Relaxed structures from a DFT study of the aqueous cleavage of the Ga-P bond of Ga(OH)2(H2O)-PH2 (a cluster model of GaP) by OH⁻; 6 further explicit waters, hydrolysis

They can include metastable forms and fragments. Learned potentials proposed many of the starting structures.

The reactants' complex (1 Ga, 19 H, 10 O and 1 P atoms, charge -1, singlet), relaxed in B3LYP-D4 in a continuum of water:
31
pbc="F F F"
O 2.154 1.941 0.8
Ga 1.876 0.903 -0.755
O 0.154 1.333 -1.424
O 1.605 -0.833 -0.05
P 3.563 1.171 -2.375
O -1.853 -2.181 1.472
O -1.52 -0.658 -2.27
O 0.295 -0.838 2.344
O -0.25 -2.667 -0.824
O -0.016 1.911 2.421
O -1.824 2.006 0.329
O -3.26 -0.364 -0.105
H 2.469 2.83 0.579
H 0.218 2.013 -2.111
H 2.455 -1.285 0.062
H 0.811 -0.854 1.496
H 4.551 0.467 -1.632
H 3.172 0.035 -3.136
H -2.187 -2.79 2.147
H -1.099 -1.454 -1.869
H -0.904 0.076 -2.016
H 0.122 0.124 2.485
H -1.099 -1.68 1.894
H 0.461 -2.024 -0.568
H -0.85 -2.669 -0.048
H 0.801 1.992 1.859
H -0.749 1.977 1.763
H -1.1 1.807 -0.32
H -2.402 1.21 0.275
H -2.737 -0.48 -0.934
H -2.859 -1.017 0.512

The products' complex (1 Ga, 19 H, 10 O and 1 P atoms, charge -1, singlet), relaxed in B3LYP-D4 in a continuum of water:
31
pbc="F F F"
O 2.118 0.869 0.302
Ga 0.944 0.906 -1.155
O 1.233 -0.686 -2.09
O -0.765 0.993 -0.393
P -1.93 -0.525 -3.563
O 1.78 -1.29 1.946
O 1.502 2.641 2.315
O -1.146 1.729 2.203
O -0.867 -0.985 2.903
O 0.864 -2.713 -0.301
O 1.122 2.411 -2.228
O -1.586 -1.512 0.345
H 1.253 -2.324 0.516
H 0.551 -0.796 -2.775
H -1.4 1.396 -1.004
H 1.9 -0.48 1.389
H -2.804 -1.184 -2.66
H -2.82 -0.581 -4.668
H 0.912 -1.17 2.386
H 1.809 2.053 1.584
H 3.043 0.883 0.015
H -1.037 1.52 1.241
H -1.113 0.844 2.625
H 0.552 2.399 2.393
H -1.229 -1.272 2.021
H 1.032 -2.02 -0.992
H -2.302 0.785 -3.164
H -1.302 -1.54 3.567
H 1.838 2.302 -2.87
H -1.348 -0.601 0.034
H -0.805 -2.051 0.08

An intermediate (1 Ga, 19 H, 10 O and 1 P atoms, charge -1, singlet), relaxed in B3LYP-D4 in a continuum of water:
31
pbc="F F F"
O -0.228 1.054 -0.483
Ga 0.757 -0.362 -1.154
O 1.364 -1.559 0.121
O -2.374 -2.253 -1.288
P 2.754 0.655 -2.147
O -0.038 -1.207 -2.582
O 0.665 3.374 -1.514
O -0.923 -2.737 1.056
O -0.08 1.097 2.144
O -2.077 -0.502 2.25
O 2.227 -0.036 2.297
O -2.86 0.326 -0.312
H -0.144 1.123 0.525
H 1.739 -1.07 0.891
H -1.875 -2.549 -0.49
H -2.66 -1.345 -1.032
H 3.464 1.507 -1.286
H 3.743 -0.25 -2.568
H -0.865 -1.63 -2.263
H 0.31 2.521 -1.141
H 0.429 3.347 -2.452
H -1.35 -2.002 1.555
H -0.062 -2.35 0.75
H -2.476 -0.506 3.132
H -0.2 1.958 2.566
H -1.293 0.17 2.287
H 2.56 1.453 -3.286
H 2.896 0.597 1.996
H 1.341 0.478 2.281
H -1.936 0.646 -0.482
H -2.809 0.05 0.629

An intermediate (1 Ga, 19 H, 10 O and 1 P atoms, charge -1, singlet), relaxed in B3LYP-D4 in a continuum of water:
31
pbc="F F F"
O -2.661 0.723 0.872
Ga -1.423 -0.598 0.453
O -1.004 -0.545 -1.337
O -1.872 -2.347 0.84
P 2.295 -2.365 1.415
O 1.59 -1.196 -1.721
O 1.965 1.569 -1.59
O -0.704 2.141 -2.204
O 0.101 -0.187 1.578
O -0.088 -4.091 -0.309
O -1.469 3.028 0.252
O 1.079 2.164 0.956
H -2.936 0.673 1.801
H -0.98 0.372 -1.684
H -1.947 -2.505 1.793
H 1.865 -1.66 -0.908
H 3.509 -1.804 1.904
H 2.05 -3.163 2.568
H 0.618 -1.029 -1.586
H 1.089 1.828 -1.954
H 1.948 0.583 -1.621
H -1.045 2.604 -1.399
H -1.151 2.547 -2.962
H 0.519 0.715 1.373
H 0.875 -0.898 1.57
H -0.728 -3.467 0.116
H 0.785 -3.74 -0.055
H -2 2.233 0.544
H -1.99 3.813 0.477
H 1.481 1.985 0.069
H 0.23 2.617 0.752
